Relaxed surfaces of RbRe3As2 (C2/m)

Miller indices refer to the conventional cell with roughly a = 12.3 Å, b = 4.1 Å, c = 10.8 Å, beta = 108.6°. A slab's termination, or an adsorbate's site, needn't be the most stable one. Unless it was free, the lattice is the bulk crystal's, which may come from another functional.

A (001) slab (4 As, 2 Rb and 6 Re atoms), relaxed in r2SCAN:
12
Lattice="4.0741 0 0 -2.0371 6.1509 0 0 0 24.7197" pbc="T T F"
Rb 2.037 1.424 8.045
As 0 3.256 9.869
As 2.037 5.741 9.869
Re 2.037 3.593 11.459
Re 0 5.404 11.459
Re 0 1.423 11.641
Re 2.037 1.424 13.079
Re 0 3.594 13.26
Re 2.037 5.405 13.261
As 2.037 3.257 14.85
As 0 5.743 14.851
Rb 0 1.423 16.674

A (001) slab with As4Re6 beyond the crystal's formula (16 As, 6 Rb and 24 Re atoms), relaxed in r2SCAN:
46
Lattice="6.4794 0 0 2.5617 7.735 0 0 0 34.8443" pbc="T T F"
Rb 3.275 5.356 7.909
As 6.128 0.143 9.866
As 4.341 2.834 9.866
As 7.383 3.972 9.862
As 5.647 6.74 9.862
Re 4.047 0.807 11.444
Re 6.422 2.17 11.445
Re 5.329 4.678 11.442
Re 7.701 6.035 11.443
Re 2.633 3.423 11.643
Re 3.917 7.289 11.643
Re 1.991 1.489 13.069
Re 3.272 5.357 13.063
Re 5.766 0.239 13.264
Re 4.706 2.737 13.254
Re 7.047 4.108 13.264
Re 5.987 6.604 13.255
As 3.734 0.914 14.826
As 5.012 4.782 14.824
As 6.735 2.064 14.86
As 8.018 5.931 14.858
Rb 2.732 3.389 16.763
Rb 4.015 7.258 16.764
Rb 5.028 0.478 18.081
Rb 6.307 4.344 18.08
As 1.025 1.804 19.984
As 4.027 2.954 20.018
As 2.304 5.672 19.986
As 5.31 6.821 20.02
Re 3.054 1.13 21.59
Re 1.994 3.629 21.581
Re 4.335 4.999 21.589
Re 3.275 7.495 21.58
Re 5.769 2.378 21.776
Re 7.05 6.245 21.781
Re 5.127 0.445 23.201
Re 6.405 4.313 23.202
Re 1.339 1.698 23.399
Re 3.713 3.06 23.4
Re 2.621 5.568 23.401
Re 4.993 6.925 23.402
As 3.419 1.033 24.978
As 1.632 3.724 24.979
As 4.675 4.862 24.982
As 2.939 7.631 24.983
Rb 7.047 6.246 26.935

A (001) slab (8 As, 4 Rb and 12 Re atoms), relaxed in r2SCAN:
24
Lattice="6.4794 0 0 2.5617 7.735 0 0 0 27.3294" pbc="T T F"
Rb 4.455 4.913 8.669
Rb 5.143 0.469 9.336
As 1.02 1.847 11.165
As 4.057 2.94 11.196
As 2.26 5.655 11.168
As 5.321 6.825 11.182
Re 3.274 7.5 12.747
Re 3.064 1.132 12.764
Re 1.992 3.633 12.764
Re 4.346 4.996 12.758
Re 7.05 6.248 12.949
Re 5.772 2.38 12.956
Re 5.124 0.449 14.373
Re 6.408 4.316 14.381
Re 1.353 1.697 14.565
Re 3.705 3.065 14.582
Re 2.632 5.568 14.571
Re 4.987 6.931 14.565
As 1.657 3.739 16.148
As 2.922 7.624 16.133
As 3.396 0.982 16.165
As 4.719 4.909 16.162
Rb 5.753 2.36 17.993
Rb 2.523 5.651 18.66
